Relaxed point defects in Al2TiO5 (Cmcm)

Each is one defect in a periodic cell, named by the atoms that it adds and removes. Nearby atoms may have rearranged, and its site needn't be the most stable one. Unless it was free, the lattice is the bulk crystal's, which may come from another functional.

One interstitial F atom (Al24FO60Ti12, atomic moments summing to 0.9 μB), loosely relaxed in HSE06:
97
Lattice="3.5921 -9.347 0 8.9803 4.6735 0 3.5921 0 9.6707" pbc="T T T"
Al 5.415 -3.356 0.539
Al 1.785 -3.277 0.515
Al 3.592 1.322 0.535
Al 7.174 1.327 0.544
Al 3.608 -8.041 0.55
O 5.39 -7.569 0.619
Al 9.007 -3.321 0.572
O 3.605 -2.886 0.613
O 7.207 -2.876 0.64
O 8.959 1.789 0.615
O 10.816 -2.837 0.672
O 5.383 1.778 0.666
O 5.606 -5.085 1.106
O 9.001 -5.065 1.144
O 3.596 -0.405 1.136
O 7.189 -0.399 1.14
O 10.378 -0.359 1.102
O 8.967 4.253 1.129
F 3.248 -5.144 1.837
O 7.161 -7.113 2.427
Ti 5.362 -6.35 2.398
Ti 8.967 -6.381 2.422
O 5.397 -2.465 2.41
O 9.004 -2.449 2.417
Ti 3.6 -1.718 2.409
Ti 7.211 -1.712 2.415
O 7.182 2.222 2.422
O 10.777 2.218 2.371
Ti 8.98 2.958 2.417
O 12.627 -2.671 2.498
Ti 10.891 -1.745 2.51
O 5.391 -5.09 3.71
O 8.98 -5.084 3.706
O 12.597 -5.124 3.724
O 3.595 -0.418 3.703
O 7.187 -0.416 3.705
O 10.683 -0.444 3.768
O 5.417 -7.584 4.246
O 3.581 -2.923 4.175
O 7.184 -2.915 4.183
O 10.788 -2.924 4.16
O 8.989 1.746 4.19
O 5.387 1.762 4.177
Al 7.19 -8.029 4.295
Al 5.383 -3.357 4.287
Al 8.978 -3.355 4.291
Al 12.615 -3.394 4.293
Al 7.187 1.314 4.293
Al 10.774 1.294 4.318
Al 5.394 -5.997 5.372
Al 8.989 -5.979 5.372
Al 3.592 -1.309 5.364
Al 7.182 -1.313 5.366
Al 10.771 -1.314 5.424
Al 8.985 3.339 5.386
O 7.2 -6.413 5.505
O 10.775 -6.438 5.472
O 5.384 -1.763 5.476
O 8.977 -1.769 5.491
O 12.571 -1.764 5.485
O 10.787 2.913 5.488
O 5.381 -4.26 5.968
O 8.999 -4.252 5.963
O 12.567 -4.269 5.974
O 3.615 0.418 5.97
O 7.18 0.41 5.964
O 10.799 0.418 5.993
Ti 7.204 -7.624 7.249
Ti 5.391 -2.955 7.244
Ti 12.57 -2.961 7.246
O 10.779 -2.214 7.237
Ti 7.197 1.711 7.248
O 8.985 2.455 7.218
O 5.393 -6.885 7.267
O 8.997 -6.894 7.26
Ti 8.975 -2.953 7.253
O 3.598 -2.208 7.268
O 7.18 -2.213 7.253
Ti 10.779 1.73 7.262
O 7.172 -8.914 8.546
O 8.977 -4.247 8.537
O 7.202 0.42 8.541
O 5.443 -4.24 8.554
O 12.59 -4.229 8.561
O 10.766 0.433 8.55
O 7.197 -6.4 9.012
O 10.802 -6.43 8.996
O 5.387 -1.731 9.022
O 8.997 -1.745 9.009
O 12.58 -1.735 9.005
O 10.758 2.934 9.012
Al 9.008 -5.98 9.119
Al 7.199 -1.306 9.131
Al 10.783 -1.293 9.142
Al 14.375 -1.32 9.059
Al 12.559 3.373 9.121
Al 12.573 -5.955 9.152

One interstitial F atom (Al24FO60Ti12, charge +2, atomic moments summing to 0.9 μB), loosely relaxed in HSE06:
97
Lattice="3.5921 -9.347 0 8.9803 4.6735 0 3.5921 0 9.6707" pbc="T T T"
Al 3.59 -8.078 0.403
Al 9.007 -3.372 0.52
Al 1.85 -3.328 0.504
Al 5.423 -3.333 0.534
Al 3.562 1.304 0.514
Al 7.276 1.296 0.512
O 3.631 -2.894 0.639
O 7.223 -2.91 0.646
O 9.054 1.779 0.601
O 5.349 -7.576 0.693
O 10.819 -2.911 0.728
O 5.412 1.71 0.664
O 5.418 -5.067 1.118
O 8.952 -5.135 1.08
O 3.599 -0.401 1.111
O 7.226 -0.418 1.108
O 10.794 -0.383 1.121
O 8.992 4.271 1.102
Ti 9.081 -6.549 2.249
O 7.279 2.075 2.326
O 7.22 -7.126 2.391
Ti 5.522 -6.321 2.418
O 5.41 -2.434 2.409
Ti 3.618 -1.684 2.41
Ti 7.165 -1.663 2.42
Ti 10.686 -1.622 2.425
O 10.803 2.251 2.414
Ti 9.034 2.98 2.398
F 3.609 -6.964 2.47
O 8.975 -2.375 2.469
O 10.097 -5.024 3.096
O 8.862 -4.855 3.576
O 5.456 -5.042 3.691
O 12.628 -5.045 3.697
O 3.649 -0.367 3.681
O 7.169 -0.372 3.708
O 10.787 -0.356 3.703
O 5.394 -7.543 4.142
O 5.436 1.926 4.124
O 3.618 -2.871 4.179
O 7.193 -2.847 4.224
O 10.818 -2.83 4.201
O 9.006 1.81 4.197
Al 7.211 -7.987 4.262
Al 5.406 -3.311 4.312
Al 7.225 1.353 4.278
Al 10.808 1.37 4.307
Al 12.599 -3.361 4.409
Al 8.984 -3.137 4.387
Al 5.416 -5.94 5.374
Al 3.614 -1.272 5.354
Al 7.173 -1.259 5.394
Al 10.827 -1.256 5.398
Al 9.014 3.384 5.367
O 7.215 -6.389 5.463
O 10.795 -6.374 5.485
O 5.393 -1.717 5.506
O 9.006 -1.668 5.511
O 12.614 -1.734 5.494
O 10.807 2.953 5.491
Al 9.005 -5.995 5.553
O 9.019 -4.219 5.909
O 3.628 0.465 5.919
O 7.179 0.469 5.948
O 12.599 -4.251 6
O 5.4 -4.225 5.955
O 10.822 0.457 5.96
Ti 7.18 -7.624 7.221
O 5.418 -6.863 7.236
Ti 5.415 -2.93 7.248
O 7.223 -2.194 7.237
O 8.993 -6.859 7.252
Ti 9.006 -2.932 7.274
Ti 12.602 -2.925 7.269
O 3.614 -2.199 7.272
O 10.809 -2.191 7.254
Ti 7.221 1.725 7.255
Ti 10.815 1.734 7.257
O 8.999 2.476 7.265
O 7.183 -8.954 8.475
O 9.001 -4.252 8.52
O 5.444 -4.241 8.526
O 12.617 -4.241 8.535
O 7.201 0.426 8.524
O 10.825 0.415 8.526
O 7.194 -6.445 9.014
O 10.782 -6.449 9.044
O 12.624 -1.763 9.03
O 5.431 -1.733 8.994
O 9.016 -1.75 9.009
O 10.787 2.902 9.035
Al 8.987 -5.972 9.133
Al 12.589 -5.975 9.06
Al 7.216 -1.303 9.12
Al 10.817 -1.31 9.124
Al 14.399 -1.277 9.124
Al 12.601 3.338 9.103

One interstitial Ni atom (Al24NiO60Ti12, charge +2, atomic moments summing to 1.9 μB), loosely relaxed in r2SCAN:
97
Lattice="3.5921 -9.347 0 8.9803 4.6735 0 3.5921 0 9.6707" pbc="T T T"
Al 3.508 -8 0.519
Al 5.42 -3.411 0.519
Al 8.973 -3.372 0.523
Al 3.66 1.336 0.512
Al 7.17 1.281 0.542
Al 1.799 -3.345 0.567
O 7.194 -2.938 0.634
O 10.74 -2.889 0.624
O 5.407 1.766 0.618
O 5.381 -7.887 0.749
O 3.63 -2.924 0.654
O 8.953 1.763 0.656
O 5.394 -5.185 1.065
O 8.978 -5.094 1.12
O 3.725 -0.422 1.136
O 7.179 -0.44 1.128
O 10.771 -0.393 1.135
O 8.844 4.26 1.14
Ni 1.794 -0.446 1.269
O 1.8 -2.306 2.29
O 7.183 -7.161 2.384
Ti 5.38 -6.413 2.417
Ti 8.954 -6.392 2.416
O 5.446 -2.577 2.429
O 8.99 -2.491 2.429
O 12.557 -2.477 2.388
Ti 7.221 -1.747 2.414
Ti 10.77 -1.712 2.425
O 7.131 2.126 2.433
Ti 3.709 -1.837 2.467
Ti 8.868 2.844 2.481
O 5.397 -5.12 3.696
O 8.985 -5.1 3.704
O 12.574 -5.123 3.692
O 3.59 -0.453 3.684
O 7.172 -0.439 3.702
O 10.773 -0.411 3.719
O 3.58 -2.966 4.144
O 5.387 -7.637 4.158
O 7.197 -2.941 4.213
O 10.779 -2.924 4.195
O 5.367 1.737 4.196
O 8.993 1.712 4.156
Al 7.183 -8.056 4.284
Al 5.416 -3.395 4.275
Al 8.989 -3.376 4.292
Al 12.566 -3.381 4.294
Al 7.149 1.28 4.3
Al 10.777 1.266 4.394
Al 5.39 -6.028 5.363
Al 8.975 -6.001 5.365
O 5.369 -1.793 5.445
Al 3.591 -1.315 5.375
Al 7.172 -1.336 5.355
Al 10.788 -1.342 5.387
Al 8.979 3.355 5.399
O 10.782 -6.46 5.453
O 7.174 -6.447 5.469
O 8.972 -1.756 5.49
O 12.59 -1.774 5.464
O 10.786 2.878 5.481
O 5.379 -4.289 5.948
O 8.984 -4.27 5.963
O 12.592 -4.272 5.953
O 3.583 0.397 5.953
O 7.156 0.385 5.961
O 10.791 0.382 6.004
Ti 7.171 -7.637 7.235
O 8.974 -6.861 7.245
Ti 5.386 -3.004 7.198
Ti 12.579 -2.952 7.248
Ti 8.991 -2.924 7.214
O 10.789 -2.209 7.22
Ti 7.177 1.695 7.233
O 8.961 2.465 7.247
O 5.402 -6.854 7.267
O 3.623 -2.2 7.308
O 7.141 -2.193 7.296
Ti 10.767 1.715 7.284
O 7.146 -8.935 8.54
O 12.547 -4.268 8.529
O 8.984 -4.232 8.515
O 7.22 0.402 8.539
O 5.406 -4.207 8.564
O 10.778 0.407 8.551
Al 8.975 -5.932 8.998
O 9.016 -1.767 8.994
O 12.571 -1.743 9.002
O 10.746 2.917 8.995
O 10.728 -6.466 9.052
O 7.217 -6.449 9.058
Al 12.552 -5.987 9.124
Al 7.264 -1.333 9.08
Al 10.791 -1.326 9.125
Al 14.362 -1.295 9.134
Al 12.499 3.351 9.089
O 5.391 -1.599 9.251

One interstitial Ni atom (Al24NiO60Ti12, charge +4), loosely relaxed in r2SCAN:
97
Lattice="3.5921 -9.347 0 8.9803 4.6735 0 3.5921 0 9.6707" pbc="T T T"
Ni 1.802 -0.007 0.013
Al 8.954 -3.378 0.542
Al 3.485 -7.906 0.648
O 5.388 -7.642 0.608
Al 1.811 -3.407 0.635
Al 5.427 -3.393 0.567
Al 7.198 1.29 0.578
Al 3.7 1.434 0.647
O 10.732 -2.97 0.662
O 3.62 -2.887 0.654
O 7.189 -2.923 0.672
O 5.431 1.713 0.654
O 8.987 1.797 0.651
O 5.387 -5.161 1.108
O 8.959 -5.109 1.127
O 10.777 -0.453 1.137
O 3.296 -0.362 1.102
O 9.284 4.316 1.087
O 7.227 -0.42 1.16
O 7.192 -7.139 2.399
Ti 9.004 -6.362 2.442
O 5.387 -2.491 2.428
O 12.581 -2.462 2.397
Ti 7.203 -1.724 2.444
O 10.787 2.131 2.424
O 7.201 2.21 2.421
Ti 5.39 -6.354 2.493
O 8.973 -2.485 2.454
Ti 3.604 -1.809 2.498
Ti 10.742 -1.729 2.467
Ti 8.991 2.873 2.494
O 5.408 -5.075 3.73
O 8.986 -5.081 3.72
O 12.538 -5.093 3.662
O 3.646 -0.429 3.693
O 7.169 -0.416 3.747
O 10.77 -0.419 3.724
O 5.404 -7.602 4.189
O 3.602 -2.932 4.176
O 7.186 -2.919 4.224
O 10.784 -2.927 4.198
O 5.388 1.761 4.229
O 8.978 1.754 4.181
Al 7.194 -8.051 4.287
Al 12.572 -3.365 4.309
Al 5.416 -3.346 4.303
Al 8.983 -3.349 4.304
Al 7.17 1.289 4.315
Al 10.781 1.288 4.325
Al 5.372 -6.017 5.393
Al 8.985 -5.973 5.37
Al 3.594 -1.31 5.407
Al 7.196 -1.325 5.391
Al 10.785 -1.337 5.391
Al 9.005 3.369 5.387
O 7.186 -6.43 5.518
O 10.787 -6.442 5.514
O 5.382 -1.761 5.506
O 8.985 -1.76 5.498
O 12.583 -1.768 5.473
O 10.788 2.898 5.464
O 5.381 -4.287 5.966
O 8.998 -4.267 5.972
O 12.599 -4.272 5.951
O 3.55 0.414 6.003
O 7.228 0.405 6.035
O 10.782 0.394 5.975
Ti 7.183 -7.553 7.197
Ti 5.399 -3.008 7.203
Ti 9.027 -2.957 7.229
O 10.796 -2.201 7.243
Ti 7.183 1.788 7.203
O 5.4 -6.87 7.267
O 8.979 -6.816 7.272
Ti 12.564 -2.963 7.254
O 3.596 -2.224 7.295
O 7.188 -2.223 7.297
Ti 10.762 1.675 7.254
O 8.973 2.454 7.267
O 12.539 -4.267 8.538
O 5.403 -4.2 8.587
O 8.99 -4.233 8.56
O 3.905 0.348 8.593
O 6.893 0.345 8.609
O 10.808 0.423 8.57
O 7.168 -6.474 9.043
O 10.781 -6.484 9.042
O 12.581 -1.763 9.023
O 9.037 -1.718 9.034
O 10.746 2.952 9.036
Al 12.477 3.226 9.048
Al 8.975 -5.952 9.06
Al 12.572 -5.977 9.121
O 5.4 -1.719 9.089
Al 7.304 -1.453 9.05
Al 14.342 -1.294 9.13
Al 10.815 -1.309 9.155

One interstitial Ni atom (Al24NiO60Ti12, charge +1, atomic moments summing to 1 μB), loosely relaxed in r2SCAN:
97
Lattice="3.5921 -9.347 0 8.9803 4.6735 0 3.5921 0 9.6707" pbc="T T T"
Al 3.594 -8.078 0.52
Al 8.961 -3.356 0.531
Al 1.794 -3.343 0.512
Al 5.39 -3.332 0.516
Al 3.612 1.334 0.518
Al 7.187 1.314 0.533
O 3.591 -2.892 0.624
O 7.174 -2.926 0.637
O 8.988 1.727 0.636
O 5.396 1.766 0.626
O 5.391 -7.584 0.654
O 10.775 -2.918 0.655
O 8.99 -5.079 1.125
O 3.588 -0.388 1.115
O 7.174 -0.414 1.122
O 8.984 4.226 1.108
O 5.227 -5.071 1.157
O 10.937 -0.405 1.157
O 7.204 -7.143 2.413
Ti 5.374 -6.544 2.412
Ti 8.998 -6.386 2.414
Ni 3.594 -4.793 2.41
O 12.575 -2.691 2.414
O 5.375 -2.459 2.412
O 8.965 -2.477 2.412
Ti 10.795 -1.876 2.414
Ti 3.589 -1.673 2.413
Ti 7.173 -1.713 2.415
O 7.188 2.187 2.411
O 10.789 2.204 2.414
Ti 8.983 2.932 2.412
O 5.23 -5.072 3.667
O 8.99 -5.077 3.704
O 12.575 -5.119 3.714
O 3.59 -0.39 3.712
O 7.175 -0.415 3.707
O 10.941 -0.404 3.665
O 5.393 -7.586 4.172
O 3.591 -2.894 4.202
O 7.174 -2.926 4.191
O 10.774 -2.918 4.174
O 8.984 1.727 4.186
O 5.396 1.766 4.197
Al 7.207 -8.015 4.303
Al 8.96 -3.355 4.3
Al 12.575 -3.403 4.305
Al 5.39 -3.334 4.31
Al 7.186 1.314 4.291
Al 10.772 1.332 4.311
O 7.171 -6.407 5.45
Al 5.371 -5.973 5.375
Al 8.983 -5.977 5.37
O 8.996 -1.742 5.446
Al 3.588 -1.299 5.383
Al 7.189 -1.303 5.379
Al 10.796 -1.302 5.376
Al 8.978 3.35 5.385
O 10.781 -6.423 5.473
O 12.575 -1.774 5.472
O 5.388 -1.74 5.483
O 10.772 2.925 5.482
O 10.762 0.417 5.949
O 5.402 -4.253 5.951
O 12.575 -4.263 5.964
O 8.984 -4.249 5.965
O 3.586 0.429 5.963
O 7.186 0.424 5.963
Ti 7.181 -7.612 7.247
O 8.97 -6.846 7.242
Ti 5.392 -2.937 7.244
Ti 8.989 -2.936 7.247
O 3.592 -2.195 7.246
O 7.193 -2.182 7.236
Ti 7.175 1.739 7.24
O 5.386 -6.852 7.25
Ti 12.577 -2.948 7.253
O 10.786 -2.182 7.251
Ti 10.77 1.728 7.253
O 8.972 2.487 7.26
O 7.186 -8.935 8.531
O 5.379 -4.256 8.54
O 12.578 -4.252 8.539
O 8.993 -4.246 8.547
O 7.175 0.434 8.533
O 10.785 0.416 8.531
O 7.184 -6.446 9.023
O 10.76 -6.404 9.048
O 5.39 -1.749 9.009
O 8.982 -1.737 9.016
O 10.781 2.919 9.019
Al 8.962 -5.968 9.118
Al 12.574 -5.983 9.126
O 12.585 -1.744 9.054
Al 7.185 -1.291 9.114
Al 10.781 -1.305 9.124
Al 14.384 -1.302 9.121
Al 12.572 3.349 9.107

One interstitial Ni atom (Al24NiO60Ti12, charge +3, atomic moments summing to 1 μB), loosely relaxed in r2SCAN:
97
Lattice="3.5921 -9.347 0 8.9803 4.6735 0 3.5921 0 9.6707" pbc="T T T"
Al 3.497 -7.974 0.51
Al 5.42 -3.402 0.523
Al 8.97 -3.36 0.529
Al 3.67 1.361 0.504
Al 1.801 -3.328 0.556
O 7.191 -2.927 0.641
O 10.739 -2.88 0.628
Al 7.172 1.291 0.56
O 5.407 1.77 0.622
O 3.635 -2.906 0.665
O 8.952 1.782 0.666
O 5.382 -8.003 0.752
O 5.396 -5.202 1.05
O 8.977 -5.084 1.123
O 3.632 -0.401 1.135
O 7.177 -0.43 1.14
O 10.774 -0.371 1.145
O 8.936 4.282 1.141
Ni 1.793 -0.425 1.23
O 1.801 -2.146 2.186
O 7.171 -7.146 2.366
Ti 5.378 -6.383 2.44
Ti 8.941 -6.378 2.42
O 5.447 -2.572 2.436
O 8.996 -2.479 2.434
O 12.567 -2.462 2.366
Ti 7.229 -1.739 2.419
Ti 10.777 -1.698 2.432
O 7.126 2.143 2.434
Ti 3.72 -1.846 2.497
Ti 8.86 2.832 2.517
O 5.394 -5.106 3.704
O 8.983 -5.09 3.708
O 12.556 -5.122 3.701
O 3.608 -0.449 3.688
O 7.166 -0.433 3.707
O 10.784 -0.408 3.737
O 3.55 -2.975 4.113
O 9.019 1.692 4.117
O 5.387 -7.63 4.158
O 7.2 -2.934 4.221
O 10.788 -2.916 4.195
O 5.361 1.749 4.194
Al 7.181 -8.048 4.288
Al 5.421 -3.385 4.282
Al 8.995 -3.367 4.292
Al 12.569 -3.376 4.305
Al 7.137 1.279 4.303
Al 10.775 1.239 4.462
O 10.799 -6.469 5.439
Al 5.391 -6.024 5.378
Al 8.979 -5.991 5.365
O 5.351 -1.799 5.435
Al 3.582 -1.295 5.393
Al 7.168 -1.333 5.355
Al 10.794 -1.348 5.398
Al 8.982 3.38 5.423
O 7.172 -6.436 5.472
O 12.595 -1.77 5.474
O 8.974 -1.747 5.489
O 10.781 2.87 5.489
O 5.368 -4.283 5.947
O 9 -4.259 5.967
O 12.604 -4.258 5.963
O 3.574 0.41 5.957
O 7.152 0.387 5.962
O 10.789 0.371 6.044
Ti 7.171 -7.622 7.234
O 8.98 -6.84 7.233
Ti 5.383 -3 7.191
Ti 8.995 -2.899 7.202
O 10.791 -2.198 7.228
Ti 7.179 1.698 7.229
O 5.408 -6.832 7.281
Ti 12.583 -2.938 7.261
O 3.62 -2.188 7.311
O 7.134 -2.179 7.288
Ti 10.761 1.721 7.312
O 8.958 2.481 7.262
O 7.124 -8.922 8.54
O 12.537 -4.257 8.534
O 8.976 -4.193 8.515
O 7.24 0.414 8.538
O 5.412 -4.192 8.565
O 10.785 0.421 8.572
Al 8.977 -5.883 8.949
O 9.014 -1.741 9.002
O 12.572 -1.732 9.012
O 10.747 2.936 9.013
O 10.708 -6.462 9.062
O 7.24 -6.444 9.068
Al 12.548 -5.973 9.128
Al 7.266 -1.327 9.053
Al 10.791 -1.316 9.136
Al 14.362 -1.28 9.141
Al 12.497 3.361 9.068
O 5.392 -1.576 9.235

One interstitial Ni atom (Al48NiO120Ti24), loosely relaxed in r2SCAN:
193
Lattice="0 9.347 9.6707 0 9.347 -9.6707 -10.7763 9.347 0" pbc="T T T"
O -1.839 11.124 -9.046
O -7.208 15.811 -9.032
O -0.042 8.983 -8.531
O -5.412 13.61 -8.532
O -0.01 11.547 -7.293
O -5.396 16.211 -7.256
O -3.599 11.544 -7.246
Ti -5.394 12.295 -7.246
Ti -1.807 12.303 -7.248
Ti -10.669 16.913 -7.203
Ti -7.285 16.912 -7.204
O -8.977 15.932 -7.134
O -3.582 8.93 -5.96
O -5.386 13.602 -5.957
O -1.793 13.606 -5.959
O -8.976 13.545 -5.928
O -10.762 18.257 -5.933
O -7.19 18.257 -5.935
O -5.383 11.096 -5.469
O -1.786 11.096 -5.482
O -3.59 15.774 -5.473
O -8.977 20.439 -5.481
O -0.004 6.409 -5.435
Al -3.586 10.656 -5.375
Al -5.381 15.336 -5.378
O -7.174 15.757 -5.435
Al -10.772 19.984 -5.367
Al -8.977 15.274 -5.341
Al -3.589 8.037 -4.294
Al -8.977 12.676 -4.27
Al -5.377 12.708 -4.291
Al -1.786 12.705 -4.293
Al -10.772 17.368 -4.277
Al -7.181 17.369 -4.279
Al -3.589 17.384 -4.294
Al -8.977 22.046 -4.295
O -1.797 7.595 -4.178
O -7.175 12.257 -4.182
O -3.581 12.265 -4.195
O -8.976 16.919 -4.164
O -5.38 16.942 -4.18
O -10.77 21.605 -4.197
O -3.587 9.765 -3.703
O -8.977 14.407 -3.678
O -5.375 14.435 -3.702
O -1.796 14.433 -3.702
O -10.771 19.102 -3.692
O -7.184 19.102 -3.695
Ti -1.799 6.403 -2.418
O 0 7.149 -2.405
O -3.593 7.157 -2.41
Ti -7.164 11.076 -2.43
Ti -3.574 11.076 -2.416
O -8.977 11.817 -2.403
O -5.371 11.835 -2.412
O -1.781 11.831 -2.42
Ti -8.977 15.747 -2.411
Ti -1.797 15.742 -2.415
Ti -5.379 15.75 -2.418
O -7.178 16.497 -2.405
O -3.585 16.504 -2.411
Ti -10.77 20.414 -2.412
Ti -7.185 20.413 -2.413
O -8.977 21.172 -2.417
O -1.806 5.097 -1.125
O -7.141 9.775 -1.133
O -3.571 9.766 -1.127
O -8.977 14.431 -1.123
O -5.372 14.444 -1.125
O -1.77 14.449 -1.112
O -10.773 19.103 -1.122
O -7.182 19.103 -1.122
O -3.606 19.113 -1.127
O -8.977 23.786 -1.119
O -0.01 2.931 -0.637
O -5.382 7.601 -0.633
O -1.793 7.594 -0.633
Al -7.161 8.038 -0.565
O -7.168 12.277 -0.637
O -3.562 12.281 -0.648
Al -8.977 12.706 -0.565
O -8.977 16.93 -0.635
O -5.384 16.941 -0.634
O -1.795 16.948 -0.633
Al -0.015 17.385 -0.566
O -10.766 21.608 -0.638
O -7.188 21.608 -0.638
Al -1.824 3.378 -0.546
Al -3.587 8.037 -0.533
Al -5.355 12.725 -0.547
Al -1.774 12.72 -0.532
Al -10.773 17.373 -0.536
Al -7.181 17.373 -0.536
Al -3.591 17.384 -0.534
Al -8.977 22.047 -0.54
Al -5.404 22.066 -0.533
Al -0.079 1.373 0.506
Al -1.8 5.992 0.548
Al -7.1 10.72 0.507
Al -3.561 10.659 0.54
Al -8.976 15.313 0.549
Al -5.377 15.339 0.547
Al -10.767 19.994 0.545
Al -7.186 19.994 0.545
Al -3.616 20.006 0.539
Al -5.398 6.002 0.566
O -3.595 6.428 0.643
O -8.977 11.044 0.605
O -5.339 11.123 0.625
O -1.779 11.103 0.648
Al -1.778 15.35 0.567
O -10.774 15.761 0.647
O -7.18 15.761 0.646
O -3.582 15.775 0.643
O -8.977 20.427 0.646
O -5.398 20.45 0.648
Al -8.977 24.644 0.558
O -10.745 25.16 0.639
O -1.812 4.263 1.132
O -3.588 8.934 1.13
O -7.137 8.983 1.139
O -8.977 13.568 1.117
O -5.366 13.61 1.131
O -1.763 13.611 1.139
O -10.773 18.266 1.134
O -7.18 18.266 1.134
O -3.59 18.281 1.13
O -8.976 22.919 1.133
Ni -8.978 9.087 1.338
O -1.799 6.861 2.42
Ti -3.613 7.616 2.419
Ti -0.001 7.606 2.42
O -7.167 11.548 2.377
O -3.577 11.545 2.424
Ti -8.978 12.274 2.423
Ti -5.369 12.303 2.422
Ti -1.781 12.295 2.425
O -8.976 16.191 2.418
O -5.378 16.208 2.42
O -1.781 16.211 2.416
Ti -7.174 16.953 2.421
Ti -3.564 16.964 2.419
O -10.769 20.868 2.43
O -7.183 20.868 2.43
Ti -8.976 21.616 2.432
O -3.594 8.93 3.711
O -0.001 8.919 3.711
O -8.976 13.592 3.7
O -5.383 13.606 3.711
O -1.789 13.602 3.714
O -7.175 18.265 3.711
O -5.391 11.096 4.188
O -1.794 11.096 4.201
O -10.774 15.764 4.198
O -7.18 15.763 4.197
O -3.587 15.774 4.197
O -8.977 20.412 4.216
Al -1.797 5.989 4.296
Al -7.181 10.637 4.3
Al 0 10.646 4.297
Al -3.592 10.656 4.296
Al -8.977 15.323 4.293
Al -5.38 15.335 4.296
Al -1.796 15.336 4.293
Al -7.176 19.993 4.297
Al 0.001 8.025 5.377
Al -5.391 12.705 5.377
Al -1.8 12.707 5.38
Al -7.178 17.372 5.377
O -1.795 7.591 5.477
O -7.184 12.258 5.473
O -3.596 12.265 5.475
O -0.002 12.257 5.488
O -8.977 16.934 5.479
O -5.382 16.938 5.477
O -3.591 9.765 5.967
O -0.005 9.754 5.969
O -8.977 14.427 5.962
O -5.383 14.433 5.969
O -1.804 14.435 5.969
O -7.173 19.101 5.969
Ti -0.014 11.075 7.241
Ti -8.977 15.747 7.249
O -0.003 7.154 7.251
Ti -3.604 11.076 7.254
O -5.397 11.83 7.251
O -1.807 11.834 7.258
Ti -5.381 15.742 7.256
O -7.174 16.501 7.251
O -0.036 9.775 8.538
O -5.407 14.448 8.559
O -3.615 12.281 9.022
O -8.976 16.969 8.975

One interstitial Ni atom (Al24NiO60Ti12, charge +4), relaxed in HSE06:
97
Lattice="3.5921 -9.347 0 8.9803 4.6735 0 3.5921 0 9.6707" pbc="T T T"
Ni 1.802 -0.007 0.013
Al 8.954 -3.377 0.538
Al 3.483 -7.905 0.648
O 5.388 -7.655 0.603
Al 1.813 -3.405 0.636
Al 5.429 -3.394 0.564
Al 7.196 1.291 0.578
Al 3.7 1.434 0.648
O 10.73 -2.964 0.671
O 3.622 -2.878 0.659
O 7.189 -2.918 0.682
O 5.431 1.717 0.665
O 8.986 1.805 0.656
O 5.387 -5.163 1.106
O 8.962 -5.108 1.126
O 10.777 -0.45 1.138
O 3.276 -0.359 1.099
O 9.3 4.318 1.082
O 7.225 -0.419 1.163
O 7.192 -7.115 2.392
Ti 9.006 -6.347 2.439
O 5.384 -2.466 2.428
O 12.58 -2.439 2.389
Ti 7.202 -1.71 2.444
O 10.789 2.143 2.425
O 7.206 2.239 2.424
Ti 5.389 -6.341 2.49
O 8.972 -2.456 2.458
Ti 3.601 -1.8 2.501
Ti 10.741 -1.714 2.468
Ti 8.997 2.883 2.497
O 5.407 -5.074 3.726
O 8.987 -5.078 3.716
O 12.552 -5.096 3.662
O 3.638 -0.43 3.692
O 7.17 -0.414 3.745
O 10.772 -0.42 3.725
O 5.406 -7.595 4.182
O 3.602 -2.924 4.166
O 7.184 -2.911 4.217
O 10.786 -2.923 4.189
O 5.386 1.77 4.22
O 8.979 1.759 4.173
Al 7.194 -8.052 4.288
Al 12.574 -3.366 4.311
Al 5.416 -3.344 4.305
Al 8.982 -3.345 4.304
Al 7.168 1.291 4.314
Al 10.783 1.284 4.331
Al 5.372 -6.017 5.391
Al 8.985 -5.97 5.365
Al 3.594 -1.308 5.406
Al 7.194 -1.322 5.388
Al 10.786 -1.341 5.392
Al 9.008 3.368 5.387
O 7.186 -6.436 5.53
O 10.787 -6.446 5.524
O 5.381 -1.766 5.514
O 8.983 -1.763 5.507
O 12.584 -1.776 5.48
O 10.79 2.89 5.474
O 5.381 -4.287 5.969
O 8.995 -4.266 5.971
O 12.597 -4.274 5.952
O 3.558 0.417 6.003
O 7.214 0.409 6.035
O 10.781 0.391 5.98
Ti 7.186 -7.562 7.194
Ti 5.399 -3.02 7.205
Ti 9.028 -2.972 7.229
O 10.797 -2.23 7.239
Ti 7.178 1.778 7.2
O 5.404 -6.895 7.267
O 8.978 -6.83 7.27
Ti 12.566 -2.977 7.253
O 3.596 -2.248 7.303
O 7.189 -2.248 7.306
Ti 10.761 1.66 7.256
O 8.97 2.424 7.266
O 12.542 -4.267 8.535
O 5.401 -4.198 8.589
O 8.992 -4.237 8.558
O 3.922 0.344 8.596
O 6.877 0.342 8.613
O 10.804 0.423 8.57
O 7.165 -6.483 9.038
O 10.782 -6.493 9.038
O 12.58 -1.768 9.014
O 9.038 -1.723 9.027
Al 7.306 -1.455 9.049
O 10.745 2.945 9.028
Al 12.476 3.225 9.047
Al 8.975 -5.955 9.06
Al 12.572 -5.978 9.12
O 5.401 -1.707 9.092
Al 14.34 -1.293 9.133
Al 10.814 -1.31 9.159
